Monoclinic Cu2Ag2TiTe4 from first principles

This crystal was derived from Cu4TiTe4 (I-42m; itself a constructed crystal) by replacing 50% of the Cu by Ag in an ordered pattern.

Method
VASP relaxed the cell in HSE06, with PBE PAW potentials (Ti_sv, Cu, Ag, Te_GW), a 500 eV cutoff, Gaussian smearing of 0.02 eV, 25% exact exchange screened at 0.2 1/Å, and energies, forces and stresses corrected to twice the k-points along each axis by r2SCAN's change. A copy was also relaxed with r2SCAN (VASP) and the machine-learned potential PET-OMat-S.

Computing times, on virtual CPUs of a shared Intel Xeon server
Method | k-points | One run
HSE06 (VASP) | 2×2×2 | not given
r2SCAN (VASP) | 6×6×6 | not given
SCAN (GPAW) | 6×6×6 | 18 min on 8 CPUs
revPBE0 (VASP) | 3×3×3 | not given
PET-OMat-S | n/a | under 1 s on 1 CPU
One run is the wall time to compute the 9-atom cell from scratch, at fixed geometry with those k-points, plus any analysis of its bands, orbitals and charges, which differs between methods. Semilocal runs correct the energies, forces and stresses of HSE06 (VASP) and revPBE0 (VASP) for a coarse k-mesh, and a single run's time leaves them out.

Spin-orbit coupling is left out of the properties listed below, though the crystal holds Te. Optical values are for the mean permittivity over polarisations, from direct transitions, broadened by 0.1 eV or more, and lack excitons, local fields and phonons. They have a k-mesh of their own (8×8×8), which can leave them a few per cent off. For HSE06 they come from its own bands, often on a coarser mesh. The onset of absorption is not the band gap. In tests on known crystals, it was typically 23% too low in PBEsol and 8% too low in r2SCAN, but 9% too high with the hybrid HSE06. The HSE06 k-mesh is coarse, which can put its gap about 0.1 eV off.

Structure
data_Cu2Ag2TiTe4
_symmetry_space_group_name_H-M 'C2'
_symmetry_Int_Tables_number 5
_cell_length_a 8.662
_cell_length_b 12.366
_cell_length_c 6.105
_cell_angle_alpha 90
_cell_angle_beta 132.55
_cell_angle_gamma 90
loop_
_atom_site_label
_atom_site_fract_x
_atom_site_fract_y
_atom_site_fract_z
Ti1 0 0.0016 0
Ag1 0 0.5009 0.5
Cu1 0 0.0011 0.5
Cu2 0 0.7581 0
Ag2 0 0.2506 0
Te1 0.2558 0.6196 0.0267
Te2 0.2788 0.3743 0.5308

Properties
Property | HSE06 | r2SCAN | PET-OMat-S
Band gap (eV) | 1.58 | 1.09 | n/a
Formation energy (eV/atom) | −0.418 | −0.346 | −0.288
Volume per atom (Å³) | 26.76 | 26.40 | 26.91
Onset of strong absorption (10 per μm), in eV | 2.13 | 1.54 | n/a

In HSE06 the gap is indirect. revPBE0 typically makes a semiconductor's gap 0.6 eV too wide. The hybrid revPBE0 in the program VASP disagrees on the band gap, giving 2.27 eV. GAM in the program VASP disagrees on the formation energy, giving −0.115 eV/atom.

Stability
At 0 K, PET-OMat-S finds no imaginary vibration in a supercell of 72 atoms.